Relaxed structures from a DFT study of these cases:
- the reaction N-[C4H8O]* + HfCp(NMe2)3 → N-Hf(C5H5)(NMe2)2* + [C4H8O]NMe2* (HfCp(NMe2)3 = (cyclopentadienyl)tris(dimethylamido)hafnium) at a full inhibitor layer of butanal (bound by butanal → C4H8O*; 0.9 per nm²) on amorphous Si3N4 with 4.3 NH2 and 4.3 NH per nm²
- the reaction N-H* + HfCp(NMe2)3 → N-Hf(C5H5)(NMe2)2* + HNMe2 (HfCp(NMe2)3 = (cyclopentadienyl)tris(dimethylamido)hafnium) at a full inhibitor layer of butanal (bound by butanal → C4H8O*; 0.9 per nm²) on amorphous Si3N4 with 4.3 NH2 and 4.3 NH per nm²
- (cyclopentadienyl)tris(dimethylamido)hafnium adsorbed on a full inhibitor layer of butanal (bound by butanal → C4H8O*; 0.9 per nm²) on amorphous Si3N4 with 4.3 NH2 and 4.3 NH per nm²

They can include metastable forms and reference structures, such as a clean host or a free molecule. Learned potentials proposed many of the starting structures, and made any amorphous part.

A slab (C15H59HfN49OSi31), relaxed in r2SCAN+rVV10 with the first 39 atoms held:
156
Lattice="10.7284 0 0 0.5929 10.8538 0 0 0 27.5" pbc="T T F"
H 2.188 4.547 6
H 5.754 2.33 6.18
H 10.494 4.261 6.169
H 3.997 7.335 6.398
H 6.981 8.052 6.417
H 3.483 2.948 6.589
H 6.258 10.457 6.727
H 5.228 4.859 6.786
Si 1.007 4.577 6.898
H 1.956 8.568 7.009
H 10.335 1.802 7.178
N 3.734 6.919 7.282
Si 5.192 1.868 7.478
N 3.711 2.662 7.536
N 8.811 6.255 7.483
H 2.967 10.382 7.474
N 5.474 0.144 7.553
H 8.732 0.884 7.605
H 11.187 8.916 7.608
N 0.959 6.191 7.706
Si 7.428 7.49 7.714
N 8.138 0.096 7.828
Si 4.791 5.75 7.882
Si 2.231 7.385 7.867
N 10.335 8.554 8.019
N 1.193 3.546 8.275
Si 10.277 6.88 8.401
N 3.258 10.443 8.433
Si 10.619 2.415 8.501
N 6.178 6.616 8.522
Si 6.697 0.455 8.707
N 6.376 2.136 8.839
Si 2.889 3.427 8.774
Si 9.291 9.658 8.783
Si 8.696 4.95 8.914
N 7.897 8.588 8.904
N 9.094 3.269 8.985
N 3.942 4.813 9.137
N 2.371 7.853 9.543
Si 2.243 0.802 9.608
N 0.535 1.133 9.592
Si 3.457 9.267 9.637
Si 7.498 3.027 9.843
N 9.797 5.99 9.793
N 7.276 4.746 9.897
N 4.97 8.674 9.95
N 3.078 2.261 9.996
Si 6.616 8.944 9.984
Si 6.378 6.182 10.206
N 7.127 10.542 10.311
N 9.732 10.495 10.309
Si 3.896 5.076 10.823
N 3.332 10.556 10.821
Si 10.572 0.235 11
Si 2.001 7.095 11.138
N 6.824 7.647 11.15
N 4.967 6.267 11.203
N 2.293 5.357 11.313
Si 8.452 10.299 11.432
N 7.803 2.444 11.456
Si 10.044 5.775 11.452
Si 3.661 2.455 11.618
N 4.655 3.787 11.591
Si 4.836 7.95 11.584
N 10.511 4.14 11.8
N 0.419 7.062 11.829
N 0.883 9.687 12.029
N 3.122 8.035 12.1
N 8.882 8.766 12.074
N 4.755 1.252 12.185
N 10.522 1.399 12.288
Si 9.456 2.783 12.267
Si 4.345 10.726 12.251
Si 1.426 4.265 12.405
Si 6.471 1.717 12.525
H 5.088 4.032 12.476
N 8.7 6.048 12.478
Si 7.841 7.503 12.524
Si 10.485 8.497 12.519
N 2.243 2.739 12.592
N 5.231 9.305 12.655
N 7.351 0.276 12.835
H 6.192 9.584 12.829
Si 2.289 9.322 12.976
H 8.436 5.299 13.106
N 2.384 0.035 13.329
Si 1.307 1.426 13.279
H 8.108 10.719 13.742
N 6.249 2.742 13.86
N 9.069 3.206 13.909
N 1.241 4.838 14.034
N 7.043 7.512 14.029
H 0.745 5.715 14.148
O 10.288 8.383 14.171
H 7.022 3.259 14.253
H 9.815 3.772 14.306
H 6.3 8.149 14.274
H 5.435 2.662 14.446
H 8.903 2.422 14.531
H 1.997 7.573 14.498
N 1.866 8.579 14.483
H 2.068 4.842 14.621
H 5.743 5.177 14.565
H 4.09 7.235 14.656
H 7.657 7.377 14.825
N 0.87 1.634 14.931
C 0.575 8.928 15.017
H 11.22 10.025 15
H 0.597 2.563 15.221
C 5.018 5.345 15.345
H 5.437 10.189 15.328
C 4.14 6.446 15.391
H 7.664 5.002 15.536
H 1.594 1.293 15.551
H 4.059 9.217 15.846
H 9.231 5.596 16.078
C 4.971 9.698 16.198
H 7.633 9.819 16.28
C 8.279 5.157 16.42
C 11.063 8.439 16.43
C 4.802 4.557 16.502
H 0.54 7.36 16.468
C 3.37 6.342 16.576
H 9.997 8.556 16.647
H 5.343 3.661 16.775
H 8.518 4.168 16.846
N 5.877 8.76 16.829
H 2.628 7.047 16.917
H 4.683 10.503 16.895
H 2.219 9.163 17.175
C 7.118 9.432 17.177
C 3.779 5.172 17.262
N 7.619 6.012 17.384
Hf 5.714 6.79 17.35
H 0.878 10.25 17.433
C 1.163 9.193 17.462
H 7.809 8.755 17.686
H 6.936 10.29 17.842
H 3.391 4.825 18.208
H 9.442 6.676 18.23
C 8.492 6.211 18.53
H 1.288 7.596 18.928
C 0.987 8.647 18.871
H 8.743 5.252 19.012
H 10.671 8.704 19.188
H 8.018 6.85 19.276
N 5.388 7.041 19.345
H 4.948 9.084 19.386
H 1.588 9.202 19.594
H 5.76 4.995 19.669
C 4.952 8.222 20.055
C 5.413 5.881 20.211
H 3.938 8.102 20.467
H 4.42 5.652 20.63
H 5.617 8.447 20.903
H 6.098 6.029 21.06

A slab (C15H59HfN49OSi31), relaxed in r2SCAN+rVV10 with the first 39 atoms held:
156
Lattice="10.7284 0 0 0.5929 10.8538 0 0 0 27.5" pbc="T T F"
H 2.188 4.547 6
H 5.754 2.33 6.18
H 10.494 4.261 6.169
H 3.997 7.335 6.398
H 6.981 8.052 6.417
H 3.483 2.948 6.589
H 6.258 10.457 6.727
H 5.228 4.859 6.786
Si 1.007 4.577 6.898
H 1.956 8.568 7.009
H 10.335 1.802 7.178
N 3.734 6.919 7.282
Si 5.192 1.868 7.478
N 3.711 2.662 7.536
N 8.811 6.255 7.483
H 2.967 10.382 7.474
N 5.474 0.144 7.553
H 8.732 0.884 7.605
H 11.187 8.916 7.608
N 0.959 6.191 7.706
Si 7.428 7.49 7.714
N 8.138 0.096 7.828
Si 4.791 5.75 7.882
Si 2.231 7.385 7.867
N 10.335 8.554 8.019
N 1.193 3.546 8.275
Si 10.277 6.88 8.401
N 3.258 10.443 8.433
Si 10.619 2.415 8.501
N 6.178 6.616 8.522
Si 6.697 0.455 8.707
N 6.376 2.136 8.839
Si 2.889 3.427 8.774
Si 9.291 9.658 8.783
Si 8.696 4.95 8.914
N 7.897 8.588 8.904
N 9.094 3.269 8.985
N 3.942 4.813 9.137
N 2.371 7.853 9.543
Si 2.253 0.801 9.613
N 0.545 1.134 9.591
Si 3.464 9.265 9.633
Si 7.499 3.026 9.841
N 9.794 5.99 9.794
N 7.276 4.743 9.895
N 4.973 8.663 9.95
N 3.084 2.262 9.999
Si 6.62 8.943 9.998
Si 6.385 6.181 10.207
N 7.125 10.545 10.31
N 9.73 10.517 10.304
Si 3.896 5.078 10.823
N 3.362 10.553 10.82
Si 10.574 0.245 10.994
Si 1.985 7.087 11.126
N 6.847 7.633 11.143
N 4.975 6.264 11.214
N 2.288 5.353 11.301
Si 8.452 10.334 11.436
N 7.811 2.445 11.454
Si 10.032 5.775 11.453
Si 3.668 2.458 11.622
N 4.657 3.792 11.588
Si 4.805 7.945 11.574
N 10.506 4.147 11.814
N 0.409 7.063 11.825
N 0.897 9.693 12.01
N 3.1 8.016 12.085
N 8.899 8.796 12.064
N 4.769 1.266 12.2
N 10.534 1.407 12.283
Si 9.458 2.782 12.273
Si 4.375 10.73 12.252
Si 1.428 4.269 12.404
Si 6.487 1.731 12.533
H 5.107 4.025 12.467
N 8.676 6.053 12.469
Si 7.866 7.539 12.506
Si 10.497 8.513 12.505
N 2.248 2.747 12.593
N 5.213 9.291 12.622
N 7.422 0.333 12.859
Si 2.306 9.33 12.954
H 8.505 5.364 13.191
H 6.014 9.31 13.242
N 2.397 0.044 13.318
Si 1.316 1.43 13.273
H 7.918 10.606 13.681
N 6.251 2.8 13.841
N 9.081 3.185 13.923
N 1.257 4.85 14.033
N 7.169 7.86 14.041
H 0.771 5.734 14.145
O 10.301 8.393 14.162
H 7.059 3.244 14.258
H 9.826 3.754 14.318
H 6.309 7.459 14.382
H 8.95 2.38 14.527
H 5.469 2.668 14.461
H 5.759 5.184 14.536
H 1.999 7.583 14.476
N 1.88 8.591 14.467
H 2.09 4.851 14.61
H 4.127 7.302 14.654
H 7.854 7.888 14.788
N 0.88 1.636 14.928
C 0.592 8.946 15.001
H 11.236 10.042 14.977
H 0.617 2.568 15.221
C 5.065 5.402 15.333
C 4.198 6.512 15.388
H 5.545 10.167 15.366
H 1.605 1.289 15.543
H 7.687 5.093 15.499
H 4.121 9.231 15.832
H 9.251 5.728 16.001
C 5.024 9.703 16.219
C 8.331 5.24 16.363
C 11.087 8.466 16.42
C 4.845 4.609 16.487
H 0.574 7.39 16.467
H 7.664 9.824 16.46
C 3.432 6.41 16.575
H 10.02 8.577 16.643
H 5.372 3.702 16.746
H 8.624 4.245 16.738
H 2.698 7.123 16.916
N 5.881 8.768 16.913
H 4.716 10.526 16.886
H 2.239 9.222 17.14
C 3.826 5.228 17.251
C 7.102 9.438 17.328
N 7.676 6.028 17.386
Hf 5.764 6.793 17.409
C 1.186 9.238 17.44
H 0.884 10.291 17.408
H 7.765 8.763 17.877
H 6.884 10.296 17.981
H 3.432 4.877 18.193
H 9.506 6.702 18.211
C 8.578 6.195 18.514
H 8.87 5.222 18.939
H 1.353 7.654 18.917
C 1.035 8.699 18.855
H 10.721 8.741 19.184
H 8.112 6.783 19.307
N 5.464 6.986 19.411
H 4.931 9.005 19.522
H 1.634 9.27 19.567
H 5.91 4.944 19.657
C 5.534 5.796 20.234
C 4.983 8.124 20.162
H 4.551 5.517 20.646
H 3.979 7.943 20.578
H 5.645 8.352 21.011
H 6.216 5.935 21.086

A slab (C15H59HfN49OSi31), relaxed in r2SCAN+rVV10 with the first 39 atoms held:
156
Lattice="10.7284 0 0 0.5929 10.8538 0 0 0 27.5" pbc="T T F"
H 2.188 4.547 6
H 5.754 2.33 6.18
H 10.494 4.261 6.169
H 3.997 7.335 6.398
H 6.981 8.052 6.417
H 3.483 2.948 6.589
H 6.258 10.457 6.727
H 5.228 4.859 6.786
Si 1.007 4.577 6.898
H 1.956 8.568 7.009
H 10.335 1.802 7.178
N 3.734 6.919 7.282
Si 5.192 1.868 7.478
N 3.711 2.662 7.536
N 8.811 6.255 7.483
H 2.967 10.382 7.474
N 5.474 0.144 7.553
H 8.732 0.884 7.605
H 11.187 8.916 7.608
N 0.959 6.191 7.706
Si 7.428 7.49 7.714
N 8.138 0.096 7.828
Si 4.791 5.75 7.882
Si 2.231 7.385 7.867
N 10.335 8.554 8.019
N 1.193 3.546 8.275
Si 10.277 6.88 8.401
N 3.258 10.443 8.433
Si 10.619 2.415 8.501
N 6.178 6.616 8.522
Si 6.697 0.455 8.707
N 6.376 2.136 8.839
Si 2.889 3.427 8.774
Si 9.291 9.658 8.783
Si 8.696 4.95 8.914
N 7.897 8.588 8.904
N 9.094 3.269 8.985
N 3.942 4.813 9.137
N 2.371 7.853 9.543
Si 2.242 0.802 9.608
N 0.535 1.133 9.591
Si 3.457 9.266 9.637
Si 7.498 3.027 9.844
N 9.797 5.99 9.793
N 7.276 4.746 9.897
N 4.97 8.674 9.95
N 3.078 2.261 9.996
Si 6.615 8.944 9.984
Si 6.379 6.183 10.207
N 7.127 10.543 10.311
N 9.732 10.496 10.308
Si 3.897 5.076 10.823
N 3.333 10.556 10.821
Si 10.572 0.235 11
Si 2.002 7.095 11.138
N 4.968 6.267 11.203
N 6.824 7.649 11.151
N 2.295 5.357 11.313
Si 8.452 10.296 11.432
N 7.803 2.445 11.457
Si 10.043 5.775 11.452
Si 3.661 2.455 11.618
N 4.655 3.787 11.592
Si 4.835 7.951 11.584
N 10.511 4.141 11.802
N 0.42 7.061 11.83
N 0.884 9.688 12.028
N 3.122 8.035 12.099
N 8.885 8.764 12.069
N 4.755 1.252 12.183
N 10.52 1.399 12.288
Si 9.456 2.785 12.268
Si 4.345 10.726 12.25
Si 1.427 4.266 12.406
Si 6.47 1.715 12.524
H 5.086 4.032 12.477
N 8.698 6.048 12.478
Si 7.842 7.505 12.524
Si 10.487 8.497 12.517
N 2.242 2.739 12.591
N 5.23 9.305 12.655
N 7.343 0.268 12.833
H 6.19 9.585 12.833
Si 2.289 9.323 12.975
H 8.44 5.302 13.113
N 2.385 0.037 13.328
Si 1.307 1.427 13.278
H 8.132 10.733 13.743
N 6.25 2.739 13.86
N 9.072 3.208 13.91
N 1.246 4.841 14.035
N 7.046 7.521 14.029
H 0.753 5.72 14.148
O 10.288 8.385 14.17
H 7.026 3.252 14.254
H 9.814 3.778 14.306
H 6.299 8.153 14.272
H 8.913 2.424 14.533
H 5.442 2.647 14.453
H 2.003 7.579 14.509
N 1.865 8.584 14.483
H 2.076 4.845 14.618
H 5.723 5.166 14.574
H 4.107 7.252 14.663
H 7.652 7.375 14.828
N 0.867 1.633 14.929
C 0.574 8.933 15.014
H 11.219 10.03 14.993
H 0.593 2.562 15.22
C 5.01 5.353 15.359
C 4.15 6.468 15.404
H 5.446 10.197 15.352
H 7.64 5.018 15.509
H 1.589 1.291 15.551
H 4.063 9.219 15.847
H 9.22 5.621 16.004
C 4.97 9.699 16.213
H 7.636 9.812 16.329
C 8.283 5.171 16.373
C 11.062 8.45 16.43
C 4.793 4.578 16.525
H 0.546 7.373 16.474
C 3.386 6.385 16.594
H 9.994 8.561 16.643
H 5.319 3.674 16.799
H 8.547 4.18 16.78
N 5.869 8.758 16.847
H 2.659 7.106 16.934
H 4.675 10.498 16.913
H 2.211 9.197 17.17
C 7.104 9.429 17.217
C 3.784 5.215 17.288
N 7.645 6.008 17.365
Hf 5.737 6.787 17.369
H 0.858 10.271 17.426
C 1.155 9.217 17.458
H 7.785 8.755 17.742
H 6.91 10.289 17.876
H 3.397 4.882 18.24
H 9.488 6.665 18.177
C 8.547 6.192 18.492
H 8.813 5.226 18.95
H 1.3 7.629 18.933
C 0.988 8.676 18.871
H 10.672 8.723 19.19
H 8.092 6.816 19.262
N 5.456 7.032 19.371
H 4.954 9.061 19.428
H 1.584 9.241 19.589
H 5.868 4.99 19.669
C 4.991 8.195 20.091
C 5.508 5.863 20.224
H 3.984 8.042 20.511
H 4.523 5.61 20.647
H 5.656 8.436 20.935
H 6.196 6.013 21.07

A slab (C4H36N46OSi31), relaxed in r2SCAN+rVV10 with the first 39 atoms held:
118
Lattice="10.7284 0 0 0.5929 10.8538 0 0 0 27.5" pbc="T T F"
H 2.188 4.547 6
H 5.754 2.33 6.18
H 10.494 4.261 6.169
H 3.997 7.335 6.398
H 6.981 8.052 6.417
H 3.483 2.948 6.589
H 6.258 10.457 6.727
H 5.228 4.859 6.786
Si 1.007 4.577 6.898
H 1.956 8.568 7.009
H 10.335 1.802 7.178
N 3.734 6.919 7.282
Si 5.192 1.868 7.478
N 3.711 2.662 7.536
N 8.811 6.255 7.483
H 2.967 10.382 7.474
N 5.474 0.144 7.553
H 8.732 0.884 7.605
H 11.187 8.916 7.608
N 0.959 6.191 7.706
Si 7.428 7.49 7.714
N 8.138 0.096 7.828
Si 4.791 5.75 7.882
Si 2.231 7.385 7.867
N 10.335 8.554 8.019
N 1.193 3.546 8.275
Si 10.277 6.88 8.401
N 3.258 10.443 8.433
Si 10.619 2.415 8.501
N 6.178 6.616 8.522
Si 6.697 0.455 8.707
N 6.376 2.136 8.839
Si 2.889 3.427 8.774
Si 9.291 9.658 8.783
Si 8.696 4.95 8.914
N 7.897 8.588 8.904
N 9.094 3.269 8.985
N 3.942 4.813 9.137
N 2.371 7.853 9.543
Si 2.234 0.8 9.609
N 0.524 1.124 9.594
Si 3.459 9.267 9.639
Si 7.497 3.031 9.841
N 9.795 5.991 9.792
N 7.276 4.748 9.896
N 3.067 2.262 9.998
N 4.974 8.68 9.951
Si 6.621 8.945 9.988
Si 6.382 6.187 10.205
N 7.135 10.542 10.318
N 9.734 10.456 10.331
Si 3.894 5.086 10.821
N 3.326 10.556 10.822
Si 10.569 0.22 11.015
Si 1.995 7.103 11.136
N 6.845 7.646 11.141
N 4.969 6.276 11.194
N 2.29 5.365 11.309
N 7.803 2.455 11.455
Si 10.04 5.781 11.452
Si 8.448 10.291 11.461
Si 3.654 2.462 11.619
N 4.643 3.796 11.592
Si 4.831 7.954 11.584
N 10.51 4.144 11.794
N 0.411 7.072 11.821
N 3.123 8.043 12.084
N 0.873 9.689 12.084
N 4.754 1.263 12.183
N 8.865 8.78 12.179
Si 4.349 10.732 12.248
N 10.516 1.404 12.287
Si 9.455 2.79 12.265
Si 1.423 4.269 12.396
Si 6.466 1.743 12.522
H 5.091 4.033 12.472
N 8.707 6.048 12.492
Si 7.821 7.485 12.545
N 2.237 2.744 12.599
Si 10.485 8.484 12.573
N 5.234 9.311 12.652
N 7.343 0.303 12.845
H 6.192 9.586 12.844
Si 2.304 9.319 12.991
H 8.423 5.28 13.089
N 2.392 0.043 13.327
Si 1.303 1.421 13.278
N 6.233 2.807 13.832
H 8.108 10.757 13.755
N 9.069 3.231 13.906
N 1.238 4.857 14.023
N 6.924 7.407 13.995
H 0.767 5.749 14.132
H 7.004 3.343 14.203
H 6.165 8.032 14.217
O 10.36 8.295 14.223
H 9.817 3.796 14.299
H 8.884 2.457 14.532
H 5.471 2.655 14.473
H 2.174 7.544 14.489
N 1.952 8.534 14.485
H 2.059 4.827 14.614
H 7.44 7.139 14.82
N 0.849 1.6 14.927
C 0.671 8.796 15.076
H 0.554 9.888 15.145
H 0.503 2.498 15.23
H 1.57 1.281 15.56
H 0.715 7.112 16.39
C 0.507 8.189 16.453
H 10.185 8.29 16.745
H 2.45 8.734 17.188
C 1.405 8.85 17.491
H 1.205 9.928 17.488
H 1.419 7.224 18.93
C 1.195 8.293 18.892
H 10.887 8.422 19.213
H 1.834 8.793 19.621

A slab (C15H59HfN49OSi31), relaxed in r2SCAN+rVV10 with the first 39 atoms held:
156
Lattice="10.7284 0 0 0.5929 10.8538 0 0 0 27.5" pbc="T T F"
H 2.188 4.547 6
H 5.754 2.33 6.18
H 10.494 4.261 6.169
H 3.997 7.335 6.398
H 6.981 8.052 6.417
H 3.483 2.948 6.589
H 6.258 10.457 6.727
H 5.228 4.859 6.786
Si 1.007 4.577 6.898
H 1.956 8.568 7.009
H 10.335 1.802 7.178
N 3.734 6.919 7.282
Si 5.192 1.868 7.478
N 3.711 2.662 7.536
N 8.811 6.255 7.483
H 2.967 10.382 7.474
N 5.474 0.144 7.553
H 8.732 0.884 7.605
H 11.187 8.916 7.608
N 0.959 6.191 7.706
Si 7.428 7.49 7.714
N 8.138 0.096 7.828
Si 4.791 5.75 7.882
Si 2.231 7.385 7.867
N 10.335 8.554 8.019
N 1.193 3.546 8.275
Si 10.277 6.88 8.401
N 3.258 10.443 8.433
Si 10.619 2.415 8.501
N 6.178 6.616 8.522
Si 6.697 0.455 8.707
N 6.376 2.136 8.839
Si 2.889 3.427 8.774
Si 9.291 9.658 8.783
Si 8.696 4.95 8.914
N 7.897 8.588 8.904
N 9.094 3.269 8.985
N 3.942 4.813 9.137
N 2.371 7.853 9.543
Si 2.233 0.799 9.604
N 0.524 1.123 9.585
Si 3.46 9.265 9.633
Si 7.496 3.03 9.839
N 9.797 5.994 9.796
N 7.276 4.748 9.895
N 4.977 8.68 9.947
N 3.069 2.257 9.991
Si 6.626 8.937 9.994
Si 6.387 6.19 10.215
N 7.128 10.539 10.317
N 9.726 10.464 10.322
Si 3.894 5.087 10.817
N 3.327 10.554 10.814
Si 10.563 0.23 10.998
Si 1.996 7.107 11.145
N 4.967 6.273 11.202
N 6.826 7.653 11.177
N 2.295 5.371 11.311
N 7.803 2.448 11.447
Si 8.445 10.27 11.449
Si 10.036 5.784 11.459
Si 3.66 2.463 11.606
N 4.659 3.789 11.562
Si 4.845 7.958 11.572
N 10.513 4.147 11.801
N 0.415 7.072 11.846
N 0.878 9.69 12.028
N 3.127 8.05 12.1
N 8.86 8.754 12.142
N 4.759 1.264 12.17
Si 4.342 10.746 12.232
N 10.523 1.405 12.276
Si 9.455 2.789 12.254
H 5.132 4.014 12.428
Si 1.427 4.28 12.403
Si 6.476 1.726 12.513
N 8.697 6.034 12.487
Si 10.478 8.505 12.546
N 2.248 2.756 12.581
Si 7.813 7.473 12.622
N 5.237 9.33 12.651
H 6.209 9.624 12.729
N 7.326 0.27 12.831
Si 2.291 9.349 12.96
H 8.463 5.293 13.138
N 2.389 0.064 13.31
Si 1.308 1.448 13.265
H 8.178 10.784 13.744
N 6.248 2.739 13.859
N 9.049 3.191 13.888
H 6.075 7.878 13.879
N 1.265 4.846 14.032
H 5.207 4.991 14.115
N 6.978 7.454 14.094
H 6.983 3.322 14.236
H 0.756 5.714 14.164
O 10.329 8.445 14.209
H 9.787 3.756 14.294
H 3.871 7.261 14.279
H 5.406 2.683 14.409
H 8.876 2.409 14.509
N 1.897 8.674 14.502
H 2.111 4.868 14.59
H 2.003 7.669 14.584
H 5.858 9.48 14.755
N 0.869 1.668 14.914
H 11.242 10.15 14.922
C 4.8 5.406 15.021
C 0.611 9.058 15.015
H 9.372 6.474 15.139
C 4.104 6.625 15.117
H 0.612 2.606 15.194
H 1.583 1.322 15.543
H 8.064 9.528 15.65
H 9.686 4.826 15.743
H 6.662 0.265 15.779
N 5.965 9.422 15.767
H 3.906 9.787 15.874
C 9.298 5.819 16.006
H 4.312 0.379 16.094
C 7.237 10.073 16.116
Hf 6.37 7.008 16.151
C 4.98 4.898 16.328
C 4.824 10.162 16.325
N 7.95 5.739 16.51
C 3.848 6.879 16.486
C 11.148 8.669 16.467
H 5.504 3.991 16.59
H 0.768 7.638 16.6
H 10.078 8.672 16.693
H 9.984 6.199 16.779
H 3.327 7.739 16.878
H 2.189 9.71 17.094
C 4.389 5.808 17.234
H 7.363 10.049 17.197
H 8.087 3.768 17.275
C 1.153 9.595 17.427
H 4.793 10.04 17.406
H 0.707 10.594 17.374
C 7.924 4.805 17.617
H 8.722 7.454 18.098
N 6.635 7.73 18.116
H 6.982 4.846 18.164
H 8.725 5.027 18.34
H 4.38 5.716 18.31
C 7.936 7.853 18.738
H 4.636 8.156 18.656
H 1.601 8.099 18.93
C 1.125 9.081 18.86
H 8.192 8.904 18.967
C 5.649 8.224 19.051
H 10.827 8.971 19.217
H 5.825 9.28 19.326
H 1.647 9.755 19.542
H 7.976 7.316 19.701
H 5.678 7.659 19.998

A slab (C13H52HfN48OSi31), relaxed in r2SCAN+rVV10 with the first 39 atoms held:
146
Lattice="10.7284 0 0 0.5929 10.8538 0 0 0 27.5" pbc="T T F"
H 2.188 4.547 6
H 5.754 2.33 6.18
H 10.494 4.261 6.169
H 3.997 7.335 6.398
H 6.981 8.052 6.417
H 3.483 2.948 6.589
H 6.258 10.457 6.727
H 5.228 4.859 6.786
Si 1.007 4.577 6.898
H 1.956 8.568 7.009
H 10.335 1.802 7.178
N 3.734 6.919 7.282
Si 5.192 1.868 7.478
N 3.711 2.662 7.536
N 8.811 6.255 7.483
H 2.967 10.382 7.474
N 5.474 0.144 7.553
H 8.732 0.884 7.605
H 11.187 8.916 7.608
N 0.959 6.191 7.706
Si 7.428 7.49 7.714
N 8.138 0.096 7.828
Si 4.791 5.75 7.882
Si 2.231 7.385 7.867
N 10.335 8.554 8.019
N 1.193 3.546 8.275
Si 10.277 6.88 8.401
N 3.258 10.443 8.433
Si 10.619 2.415 8.501
N 6.178 6.616 8.522
Si 6.697 0.455 8.707
N 6.376 2.136 8.839
Si 2.889 3.427 8.774
Si 9.291 9.658 8.783
Si 8.696 4.95 8.914
N 7.897 8.588 8.904
N 9.094 3.269 8.985
N 3.942 4.813 9.137
N 2.371 7.853 9.543
Si 2.23 0.801 9.605
N 0.522 1.123 9.589
Si 3.456 9.266 9.635
Si 7.497 3.032 9.837
N 9.793 5.993 9.795
N 7.276 4.749 9.896
N 4.975 8.684 9.943
N 3.065 2.262 9.998
Si 6.623 8.944 9.988
Si 6.387 6.191 10.209
N 7.136 10.541 10.317
N 9.735 10.45 10.328
Si 3.895 5.087 10.821
N 3.314 10.554 10.818
Si 10.57 0.216 11.009
Si 1.993 7.104 11.14
N 4.969 6.277 11.196
N 6.84 7.653 11.155
N 2.292 5.368 11.312
N 7.801 2.453 11.449
Si 10.027 5.784 11.457
Si 8.452 10.274 11.457
Si 3.652 2.469 11.617
N 4.648 3.799 11.595
Si 4.838 7.961 11.571
N 10.501 4.148 11.8
N 0.409 7.066 11.83
N 3.126 8.042 12.091
N 0.871 9.683 12.073
N 4.752 1.264 12.168
N 8.866 8.768 12.181
Si 4.335 10.745 12.237
N 10.521 1.401 12.276
Si 9.456 2.782 12.257
Si 1.418 4.279 12.402
Si 6.469 1.726 12.501
H 5.086 4.032 12.481
N 8.687 6.045 12.497
N 2.235 2.754 12.594
Si 7.807 7.489 12.591
Si 10.484 8.48 12.576
N 5.228 9.331 12.635
N 7.346 0.291 12.833
H 6.187 9.628 12.791
Si 2.303 9.331 12.979
H 8.406 5.268 13.082
N 2.387 0.056 13.32
Si 1.302 1.435 13.272
H 8.081 10.732 13.743
N 6.239 2.77 13.837
N 9.077 3.175 13.912
H 6.08 8.094 13.888
N 1.237 4.861 14.03
N 6.921 7.526 14.037
H 0.76 5.749 14.145
H 7.068 3.189 14.243
O 10.366 8.3 14.23
H 9.812 3.765 14.292
H 4.063 6.481 14.39
H 8.988 2.364 14.516
H 5.546 2.485 14.514
H 2.132 7.594 14.529
N 1.942 8.589 14.49
H 2.058 4.835 14.623
N 0.852 1.637 14.922
H 11.249 9.974 15.043
C 0.655 8.881 15.055
H 0.588 2.566 15.221
H 5.524 4.451 15.311
H 8.258 5.212 15.356
C 4.355 6.334 15.422
H 1.556 1.272 15.55
H 8.345 9.326 15.739
H 7.34 10.792 15.772
C 5.142 5.261 15.912
H 9.821 5.366 16.138
Hf 6.615 7.255 16.072
C 8.739 5.335 16.336
H 3.566 8.144 16.416
C 7.672 9.923 16.366
C 4.11 7.216 16.494
H 0.953 7.375 16.542
C 0.523 8.384 16.481
H 10.191 8.29 16.727
N 6.534 9.141 16.826
H 8.525 4.422 16.921
H 5.196 10.769 16.925
N 8.274 6.535 16.992
H 2.209 9.594 17.041
H 8.263 10.311 17.21
C 5.357 5.467 17.297
C 1.23 9.324 17.453
H 0.665 10.261 17.51
C 5.614 9.972 17.562
C 4.731 6.681 17.654
H 5.928 4.827 17.953
H 4.782 9.39 17.956
C 8.757 6.653 18.343
H 9.855 6.618 18.384
H 6.112 10.465 18.41
H 4.736 7.13 18.636
H 8.43 7.599 18.78
H 1.968 7.8 18.801
C 1.4 8.733 18.845
H 8.387 5.834 18.984
H 11.161 8.508 19.299
H 1.929 9.418 19.51
